Relaxed surfaces of Fe2PdCuSb2 (Pmma)

Miller indices refer to the conventional cell with roughly a = 5.5 Å, b = 5.5 Å, c = 6.5 Å. A slab's termination, or an adsorbate's site, needn't be the most stable one. Unless it was free, the lattice is the bulk crystal's, which may come from another functional.

A (001) slab with H added as an adsorbate (4 Cu, 8 Fe, 1 H, 4 Pd and 8 Sb atoms, net moment 20.6 μB), relaxed in RPBE with the first 16 atoms held:
25
Lattice="5.5798 0 0 0 5.6557 0 0 0 24.9003" pbc="T T F"
Sb 4.185 2.828 5.786
Sb 1.395 0 6.047
Pd 4.185 0 6.09
Cu 1.395 2.828 6.262
Fe 2.88 1.535 7.924
Fe 5.49 1.535 7.924
Fe 2.88 4.121 7.924
Fe 5.49 4.121 7.924
Pd 1.395 0 9.677
Cu 4.185 2.828 9.787
Sb 4.185 0 9.891
Sb 1.395 2.828 9.926
Sb 1.395 0 12.509
Sb 4.185 2.828 12.475
Cu 1.395 2.828 12.613
Pd 4.185 0 12.723
Fe 0.116 1.504 14.476
Fe 2.674 1.504 14.476
Fe 0.114 4.149 14.476
Fe 2.676 4.149 14.476
Cu 4.185 2.827 16.067
Sb 4.185 0 16.331
Pd 1.395 5.652 16.522
Sb 1.395 2.826 16.621
H 1.395 5.62 18.128

A (001) slab with H added as an adsorbate (4 Cu, 8 Fe, 1 H, 4 Pd and 8 Sb atoms, net moment 20.9 μB), relaxed in RPBE with the first 16 atoms held:
25
Lattice="5.5798 0 0 0 5.6557 0 0 0 24.9003" pbc="T T F"
Sb 4.185 2.828 5.786
Sb 1.395 0 6.047
Pd 4.185 0 6.09
Cu 1.395 2.828 6.262
Fe 2.88 1.535 7.924
Fe 5.49 1.535 7.924
Fe 2.88 4.121 7.924
Fe 5.49 4.121 7.924
Pd 1.395 0 9.677
Cu 4.185 2.828 9.787
Sb 4.185 0 9.891
Sb 1.395 2.828 9.926
Sb 1.395 0 12.509
Sb 4.185 2.828 12.475
Cu 1.395 2.828 12.613
Pd 4.185 0 12.723
Fe 0.106 1.557 14.48
Fe 2.684 1.557 14.48
Fe 0.106 4.099 14.48
Fe 2.684 4.099 14.48
Cu 4.185 2.828 16.127
Pd 1.395 0 16.273
Sb 4.185 0 16.252
Sb 1.395 2.828 16.641
H 4.185 0 17.997

A (001) slab with H added as an adsorbate (4 Cu, 8 Fe, 1 H, 4 Pd and 8 Sb atoms, net moment 20.4 μB), relaxed in RPBE with the first 16 atoms held:
25
Lattice="5.5798 0 0 0 5.6557 0 0 0 24.9003" pbc="T T F"
Sb 4.185 2.828 5.786
Sb 1.395 0 6.047
Pd 4.185 0 6.09
Cu 1.395 2.828 6.262
Fe 2.88 1.535 7.924
Fe 5.49 1.535 7.924
Fe 2.88 4.121 7.924
Fe 5.49 4.121 7.924
Pd 1.395 0 9.677
Cu 4.185 2.828 9.787
Sb 4.185 0 9.891
Sb 1.395 2.828 9.926
Sb 1.395 0 12.509
Sb 4.185 2.828 12.475
Cu 1.395 2.828 12.613
Pd 4.185 0 12.723
Fe 0.036 1.566 14.484
Fe 2.75 1.565 14.482
Fe 0.036 4.089 14.484
Fe 2.75 4.091 14.482
Pd 1.398 0 16.237
Sb 4.187 0 16.342
Cu 4.196 2.828 16.399
Sb 1.405 2.828 16.625
H 4.145 2.828 17.941

A (001) slab with CO added as an adsorbate (1 C, 4 Cu, 8 Fe, 1 O, 4 Pd and 8 Sb atoms, net moment 20.7 μB), relaxed in RPBE with the first 16 atoms held:
26
Lattice="5.5798 0 0 0 5.6557 0 0 0 24.9003" pbc="T T F"
Sb 4.185 2.828 5.786
Sb 1.395 0 6.047
Pd 4.185 0 6.09
Cu 1.395 2.828 6.262
Fe 2.88 1.535 7.924
Fe 5.49 1.535 7.924
Fe 2.88 4.121 7.924
Fe 5.49 4.121 7.924
Pd 1.395 0 9.677
Cu 4.185 2.828 9.787
Sb 4.185 0 9.891
Sb 1.395 2.828 9.926
Sb 1.395 0 12.509
Sb 4.185 2.828 12.475
Cu 1.395 2.828 12.613
Pd 4.185 0 12.723
Fe 0.044 1.559 14.48
Fe 2.746 1.559 14.48
Fe 0.044 4.096 14.48
Fe 2.746 4.096 14.48
Pd 1.395 0 16.275
Sb 4.185 0 16.281
Cu 4.185 2.828 16.431
Sb 1.395 2.828 16.541
C 4.185 2.828 18.331
O 4.184 2.827 19.481

A (001) slab with CO added as an adsorbate (1 C, 4 Cu, 8 Fe, 1 O, 4 Pd and 8 Sb atoms, net moment 20.2 μB), relaxed in RPBE with the first 16 atoms held:
26
Lattice="5.5798 0 0 0 5.6557 0 0 0 24.9003" pbc="T T F"
Sb 4.185 2.828 5.786
Sb 1.395 0 6.047
Pd 4.185 0 6.09
Cu 1.395 2.828 6.262
Fe 2.88 1.535 7.924
Fe 5.49 1.535 7.924
Fe 2.88 4.121 7.924
Fe 5.49 4.121 7.924
Pd 1.395 0 9.677
Cu 4.185 2.828 9.787
Sb 4.185 0 9.891
Sb 1.395 2.828 9.926
Sb 1.395 0 12.509
Sb 4.185 2.828 12.475
Cu 1.395 2.828 12.613
Pd 4.185 0 12.723
Fe 0.128 1.466 14.48
Fe 2.662 1.466 14.48
Fe 0.128 4.19 14.48
Fe 2.662 4.19 14.48
Cu 4.185 2.828 16.029
Sb 4.184 0 16.263
Sb 1.395 2.828 16.527
Pd 1.394 0 16.759
C 1.391 0 18.724
O 1.389 0 19.876

A (001) slab (4 Cu, 8 Fe, 4 Pd and 8 Sb atoms, net moment 20.6 μB), relaxed in RPBE with the first 16 atoms held:
24
Lattice="5.5798 0 0 0 5.6557 0 0 0 24.9003" pbc="T T F"
Sb 4.185 2.828 5.786
Sb 1.395 0 6.047
Pd 4.185 0 6.09
Cu 1.395 2.828 6.262
Fe 2.88 1.535 7.924
Fe 5.49 1.535 7.924
Fe 2.88 4.121 7.924
Fe 5.49 4.121 7.924
Pd 1.395 0 9.677
Cu 4.185 2.828 9.787
Sb 4.185 0 9.891
Sb 1.395 2.828 9.926
Sb 1.395 0 12.509
Sb 4.185 2.828 12.475
Cu 1.395 2.828 12.613
Pd 4.185 0 12.723
Fe 0.09 1.536 14.475
Fe 2.7 1.536 14.475
Fe 0.09 4.12 14.475
Fe 2.7 4.12 14.475
Cu 4.185 2.828 16.139
Pd 1.395 0 16.306
Sb 4.185 0 16.345
Sb 1.395 2.828 16.613
